Relaxed structures: P42/mnm MgF2(100) on Aea2 Si2CN4(100)

5 cells of MgF2(100) on 2 of Si2CN4(100), with [012] along [011]; the film is strained by +0.1% and −3.0% in the plane and +1.6% along its normal. The learned potential PET-MAD placed the film on the substrate, for up to three pairs of terminations. DFT then relaxed up to 6 Å on each side of the interface, with the rest of the substrate held and the rest of the film rigid, and the same atoms of each slab alone.

The interface (14 C, 80 F, 40 Mg, 56 N and 28 Si atoms), relaxed in r2SCAN+rVV10:
218
Lattice="-2.4176 6.9684 0 -9.6703 0 0 0 0 50.4" pbc="T T F"
N -10.403 2.68 6.813
N -5.568 2.68 6.813
N -7.784 0.836 7.238
N -2.949 0.836 7.238
Si -7.058 2.332 7.307
Si -2.223 2.332 7.307
N -9.822 5.425 7.3
N -4.987 5.425 7.3
C -9.958 6.603 7.269
C -5.122 6.603 7.269
Si -9.692 3.79 7.829
Si -4.857 3.79 7.829
N -8.007 3.497 8.105
N -3.172 3.497 8.105
N -10.408 3.741 9.444
N -5.573 3.741 9.444
Si -7.252 4.102 9.563
Si -2.417 4.102 9.563
N -7.523 5.763 9.747
N -2.688 5.763 9.747
C -7.47 6.93 10.046
C -2.635 6.93 10.046
N -9.898 1.131 10.332
N -5.063 1.131 10.332
Si -9.666 2.788 10.672
Si -4.831 2.788 10.672
N -7.998 3.189 10.831
N -3.163 3.189 10.831
N -10.407 3.167 12.182
N -5.572 3.167 12.182
Si -7.247 2.816 12.337
Si -2.412 2.816 12.337
N -7.527 1.196 12.721
N -2.692 1.196 12.721
C -7.495 0 12.862
C -2.66 0 12.862
N -9.944 5.772 13.004
N -5.109 5.772 13.004
Si -9.665 4.153 13.388
Si -4.83 4.153 13.388
N -7.989 3.801 13.543
N -3.154 3.801 13.543
N -10.407 3.801 14.906
N -5.572 3.801 14.906
Si -7.247 4.153 15.06
Si -2.412 4.153 15.06
N -7.527 5.772 15.445
N -2.692 5.772 15.445
C -5.077 0 15.586
C -0.242 0 15.586
N -9.944 1.196 15.727
N -5.109 1.196 15.727
Si -9.665 2.816 16.112
Si -4.83 2.816 16.112
N -7.989 3.167 16.266
N -3.154 3.167 16.266
N -10.407 3.167 17.629
N -5.572 3.167 17.629
Si -7.247 2.816 17.784
Si -2.412 2.816 17.784
N -7.527 1.196 18.168
N -2.692 1.196 18.168
C -7.495 0 18.309
C -2.66 0 18.309
N -9.944 5.772 18.451
N -5.109 5.772 18.451
Si -9.665 4.153 18.835
Si -4.83 4.153 18.835
N -7.989 3.801 18.989
N -3.154 3.801 18.989
N -10.416 3.806 20.341
N -5.587 3.782 20.334
Si -7.243 4.208 20.5
Si -2.405 4.239 20.482
N -7.402 5.885 20.73
N -2.598 5.905 20.735
C -4.976 0.073 21.058
C -0.202 0.089 21.075
N -9.941 1.245 21.419
N -5.014 1.236 21.397
Si -9.687 2.903 21.611
Si -4.823 2.909 21.601
N -8.005 3.296 21.78
N -3.176 3.378 21.762
N -10.445 3.462 23.065
N -5.589 3.455 23.06
N -9.259 5.952 23.092
Si -7.218 2.949 23.317
Si -2.438 3.21 23.329
N -4.909 6.179 23.34
C -7.022 0.138 23.398
C -2.542 0.399 23.573
N -7.252 1.281 23.729
N -2.666 1.574 23.822
Si -9.429 4.494 23.962
Si -4.734 4.619 23.984
N -3.168 4.233 24.494
N -8.133 3.62 24.59
F -9.715 0.544 25.137
F -10.267 5 25.261
F -5.562 4.701 25.386
F -7.781 6.274 25.381
F -4.828 2.089 25.586
Mg -8.492 1.784 25.957
Mg -2.217 5.886 26.077
Mg -3.408 3.141 26.276
Mg -7.433 4.624 26.288
Mg -4.354 0.471 26.393
F -8.106 0.1 27.023
F -2.782 1.452 27.022
F -7.214 2.851 27.097
F -2.025 4.231 27.153
F -6.308 5.806 27.396
F -9.849 2.221 27.453
F -3.59 6.313 27.511
F -8.901 4.94 27.621
F -4.585 3.611 27.742
F -5.541 0.811 27.823
Mg -1.478 1.069 28.455
Mg -10.269 3.847 28.507
Mg -5.975 2.503 28.613
Mg -4.923 5.303 28.63
Mg -9.336 6.642 28.555
F -1.936 2.734 29.43
F -10.684 5.532 29.442
F -2.839 0.044 29.499
F -7.317 1.369 29.488
F -6.307 4.184 29.517
F -9.898 0.669 29.931
F -4.635 2.091 30.022
F -8.971 3.462 29.968
F -3.632 4.867 30.008
F -8.019 6.253 30.008
Mg -4.221 0.387 30.904
Mg -8.572 1.78 30.904
Mg -3.254 3.174 30.904
Mg -7.605 4.568 30.904
Mg -2.287 5.962 30.904
F -8.18 0.097 31.814
F -2.862 1.491 31.814
F -7.213 2.884 31.814
F -1.895 4.278 31.814
F -6.246 5.672 31.814
F -5.523 0.791 32.322
F -9.874 2.185 32.322
F -4.556 3.579 32.322
F -8.908 4.972 32.322
F -3.589 6.366 32.322
Mg -1.562 1.082 33.233
Mg -5.913 2.476 33.233
Mg -10.265 3.87 33.233
Mg -4.946 5.263 33.233
Mg -9.298 6.657 33.233
F -7.27 1.373 34.145
F -1.952 2.766 34.145
F -6.303 4.16 34.145
F -10.655 5.553 34.145
F -5.336 6.947 34.145
F -0.257 0.676 34.649
F -4.609 2.07 34.649
F -8.96 3.464 34.649
F -3.642 4.857 34.649
F -7.993 6.251 34.649
Mg -4.221 0.387 35.562
Mg -8.572 1.78 35.562
Mg -3.254 3.174 35.562
Mg -7.605 4.568 35.562
Mg -2.287 5.962 35.562
F -8.18 0.097 36.472
F -2.862 1.491 36.472
F -7.213 2.884 36.472
F -1.895 4.278 36.472
F -6.246 5.672 36.472
F -5.523 0.791 36.98
F -9.874 2.185 36.98
F -4.556 3.579 36.98
F -8.908 4.972 36.98
F -3.589 6.366 36.98
Mg -1.562 1.082 37.891
Mg -5.913 2.476 37.891
Mg -10.265 3.87 37.891
Mg -4.946 5.263 37.891
Mg -9.298 6.657 37.891
F -7.288 1.382 38.789
F -1.969 2.776 38.789
F -6.321 4.17 38.789
F -10.672 5.563 38.789
F -5.354 6.957 38.789
F -0.284 0.688 39.349
F -4.636 2.081 39.349
F -8.987 3.475 39.349
F -3.669 4.869 39.349
F -8.02 6.262 39.349
Mg -4.215 0.383 40.233
Mg -8.567 1.777 40.233
Mg -3.248 3.17 40.233
Mg -7.6 4.564 40.233
Mg -2.281 5.958 40.233
F -8.124 0.072 41.104
F -2.806 1.465 41.104
F -7.157 2.859 41.104
F -1.839 4.253 41.104
F -6.19 5.646 41.104
F -5.407 0.753 41.76
F -9.758 2.147 41.76
F -4.44 3.54 41.76
F -8.791 4.934 41.76
F -3.473 6.328 41.76
Mg -1.603 1.104 42.592
Mg -5.955 2.497 42.592
Mg -10.307 3.891 42.592
Mg -4.988 5.285 42.592
Mg -9.34 6.678 42.592
F -7.024 1.305 43.59
F -1.705 2.699 43.59
F -6.057 4.093 43.59
F -10.408 5.486 43.59
F -5.09 6.88 43.59

The strained slab of P42/mnm MgF2(100) alone (80 F and 40 Mg atoms), relaxed in r2SCAN+rVV10:
120
Lattice="-2.4176 6.9684 0 -9.6703 0 0 0 0 32" pbc="T T F"
F -9.707 0.619 6.829
F -4.388 2.013 6.829
F -8.74 3.406 6.829
F -3.421 4.8 6.829
F -7.773 6.194 6.829
Mg -4.263 0.409 7.801
Mg -8.614 1.803 7.801
Mg -3.296 3.197 7.801
Mg -7.647 4.59 7.801
Mg -2.329 5.984 7.801
F -8.066 0.06 8.633
F -2.748 1.454 8.633
F -7.099 2.848 8.633
F -1.781 4.241 8.633
F -6.132 5.635 8.633
F -5.461 0.77 9.293
F -9.812 2.164 9.293
F -4.494 3.558 9.293
F -8.845 4.951 9.293
F -3.527 6.345 9.293
Mg -1.553 1.083 10.154
Mg -5.905 2.477 10.154
Mg -10.256 3.871 10.154
Mg -4.938 5.264 10.154
Mg -9.289 6.658 10.154
F -7.293 1.388 11.044
F -1.975 2.782 11.044
F -6.326 4.176 11.044
F -10.678 5.569 11.044
F -5.359 6.963 11.044
F -0.28 0.689 11.611
F -4.632 2.082 11.611
F -8.983 3.476 11.611
F -3.665 4.87 11.611
F -8.016 6.263 11.611
Mg -4.22 0.387 12.504
Mg -8.572 1.781 12.504
Mg -3.253 3.175 12.504
Mg -7.605 4.568 12.504
Mg -2.286 5.962 12.504
F -8.18 0.098 13.414
F -2.861 1.491 13.414
F -7.213 2.885 13.414
F -1.894 4.278 13.414
F -6.246 5.672 13.414
F -5.522 0.792 13.922
F -9.874 2.186 13.922
F -4.555 3.579 13.922
F -8.907 4.973 13.922
F -3.588 6.367 13.922
Mg -1.561 1.083 14.833
Mg -5.913 2.476 14.833
Mg -10.264 3.87 14.833
Mg -4.946 5.264 14.833
Mg -9.297 6.657 14.833
F -7.27 1.373 15.745
F -1.951 2.767 15.745
F -6.303 4.16 15.745
F -10.654 5.554 15.745
F -5.336 6.948 15.745
F -0.257 0.677 16.249
F -4.608 2.071 16.249
F -8.96 3.464 16.249
F -3.641 4.858 16.249
F -7.993 6.252 16.249
Mg -4.22 0.387 17.163
Mg -8.572 1.781 17.163
Mg -3.253 3.175 17.163
Mg -7.605 4.568 17.163
Mg -2.286 5.962 17.163
F -8.18 0.098 18.073
F -2.861 1.491 18.073
F -7.213 2.885 18.073
F -1.894 4.278 18.073
F -6.246 5.672 18.073
F -5.522 0.792 18.58
F -9.874 2.186 18.58
F -4.555 3.579 18.58
F -8.907 4.973 18.58
F -3.588 6.367 18.58
Mg -1.561 1.083 19.491
Mg -5.913 2.476 19.491
Mg -10.264 3.87 19.491
Mg -4.946 5.264 19.491
Mg -9.297 6.657 19.491
F -7.287 1.383 20.389
F -1.968 2.776 20.389
F -6.32 4.17 20.389
F -10.672 5.564 20.389
F -5.353 6.958 20.389
F -0.284 0.688 20.949
F -4.635 2.082 20.949
F -8.987 3.476 20.949
F -3.668 4.869 20.949
F -8.02 6.263 20.949
Mg -4.215 0.383 21.834
Mg -8.566 1.777 21.834
Mg -3.248 3.171 21.834
Mg -7.599 4.564 21.834
Mg -2.28 5.958 21.834
F -8.124 0.072 22.704
F -2.805 1.466 22.704
F -7.157 2.86 22.704
F -1.838 4.253 22.704
F -6.19 5.647 22.704
F -5.406 0.754 23.36
F -9.758 2.147 23.36
F -4.439 3.541 23.36
F -8.791 4.935 23.36
F -3.472 6.328 23.36
Mg -1.603 1.104 24.192
Mg -5.955 2.498 24.192
Mg -10.306 3.892 24.192
Mg -4.988 5.285 24.192
Mg -9.339 6.679 24.192
F -7.023 1.306 25.19
F -1.704 2.7 25.19
F -6.056 4.093 25.19
F -10.408 5.487 25.19
F -5.089 6.881 25.19
